Relaxed point defects in MgZr3CN3 (Pm-3m)

Each is one defect in a periodic cell, named by the atoms that it adds and removes. Nearby atoms may have rearranged, and its site needn't be the most stable one. Unless it was free, the lattice is the bulk crystal's, which may come from another functional.

One N vacancy (C9Mg9N26Zr27), relaxed in r2SCAN:
71
Lattice="0 -4.5756 -9.1511 -9.1511 0 4.5756 -4.5756 9.1511 0" pbc="T T T"
N -2.287 -0.001 -9.148
Zr -4.583 -2.29 -6.86
C -2.288 -2.297 -6.862
N -4.576 0 -6.863
C -6.863 2.297 -6.865
Zr -4.569 2.29 -6.867
Zr -6.863 4.576 -6.863
N -4.568 4.575 -6.857
Zr -2.289 -0.009 -6.837
N -9.144 -2.277 -4.574
N -4.584 -2.281 -4.575
Zr -2.285 -2.287 -4.575
N -0.001 -2.288 -4.575
Zr -6.862 -2.153 -4.572
Mg -9.151 0 -4.576
N -6.864 0.001 -4.579
Mg -4.567 0.011 -4.574
N -2.289 -0.009 -4.57
Zr -11.44 2.153 -4.579
N -9.159 2.277 -4.577
Zr -6.862 2.286 -4.573
N -4.578 2.281 -4.576
Zr -2.286 2.262 -4.567
Mg -9.127 4.576 -4.575
N -6.869 4.578 -4.577
Mg -4.598 4.574 -4.564
Zr -9.145 -2.29 -2.29
C -6.864 -2.301 -2.307
Zr -4.582 -2.291 -2.291
N -9.151 0 -2.278
Zr -6.864 0.011 -2.259
N -4.576 0.001 -2.281
Zr -2.288 0.004 -2.288
C -11.44 2.296 -2.301
Zr -9.16 2.29 -2.29
C -6.866 2.296 -2.294
Zr -4.576 2.288 -2.288
C -2.285 2.28 -2.281
N -9.161 4.576 -2.282
Zr -6.863 4.571 -2.288
N -4.575 4.575 -2.295
C -6.863 6.863 -2.288
Zr -4.569 6.867 -2.285
Zr -11.441 4.573 -2.158
Mg -9.166 -0.001 -0.009
N -6.862 0.003 0.003
Mg -4.553 0.002 -0.011
N -2.282 -0.002 0.001
Mg -0.024 0 -0.001
N -9.151 2.288 0
Zr -6.865 2.313 -0.009
N -4.573 2.294 0
Zr -2.289 2.29 -0.003
N -11.44 4.572 -0.003
Mg -9.136 4.576 0.009
N -6.862 4.585 -0.005
Mg -4.584 4.564 -0.002
Zr -11.439 6.863 0
N -9.15 6.864 -0.001
Zr -6.866 6.863 0
N -4.567 6.856 -0.001
Zr -6.862 0.002 2.158
N -9.141 -0.001 2.282
N -4.583 0.001 2.282
Zr -9.142 2.285 2.29
C -6.862 2.279 2.301
Zr -11.438 4.565 2.259
N -9.151 4.576 2.278
Zr -6.862 4.584 2.261
C -11.438 6.877 2.307
Zr -9.158 6.866 2.29
